Relaxed structures: MoPd8

Films of MoPd8 were cut with (100) or (110) faces. Each has the bulk's composition, and bare surfaces. Indices refer to the conventional cell of the ordered crystal (I4/mmm). On the cubic axes of the simpler crystal in which Mo and Pd aren't told apart, (100) is of the type {110} and (110) is of the type {100}. The in-plane lattice was held at the bulk's, and all atoms relaxed.

The (100) surface of MoPd8 (I4/mmm), 8.2 Å film, relaxed in r2SCAN (VASP):
18
Lattice="3.9221 0 0 0 8.276 0 0 0 19.9131" pbc="T T F"
Pd 0 0 6.646
Pd 0 2.815 6.551
Pd 0 5.461 6.551
Pd 1.961 1.431 7.872
Mo 1.961 4.138 7.881
Pd 1.961 6.844 7.872
Pd 0 2.784 9.215
Pd 0 5.492 9.215
Pd 0 0 9.363
Pd 1.961 4.138 10.55
Pd 1.961 1.354 10.698
Pd 1.961 6.922 10.698
Mo 0 0 12.032
Pd 0 2.707 12.041
Pd 0 5.569 12.041
Pd 1.961 4.138 13.267
Pd 1.961 1.323 13.362
Pd 1.961 6.953 13.362

The (100) surface of MoPd8 (I4/mmm), 8.2 Å film, relaxed in PBEsol (VASP):
18
Lattice="3.879 0 0 0 8.2081 0 0 0 19.9131" pbc="T T F"
Pd 0 2.784 6.583
Pd 0 5.424 6.583
Pd 0 0 6.666
Pd 1.94 1.41 7.892
Mo 1.94 4.104 7.893
Pd 1.94 6.798 7.892
Pd 0 2.761 9.227
Pd 0 5.447 9.227
Pd 0 0 9.357
Pd 1.94 4.104 10.556
Pd 1.94 1.343 10.686
Pd 1.94 6.865 10.686
Mo 0 0 12.02
Pd 0 2.694 12.021
Pd 0 5.514 12.021
Pd 1.94 4.104 13.248
Pd 1.94 1.32 13.33
Pd 1.94 6.888 13.33
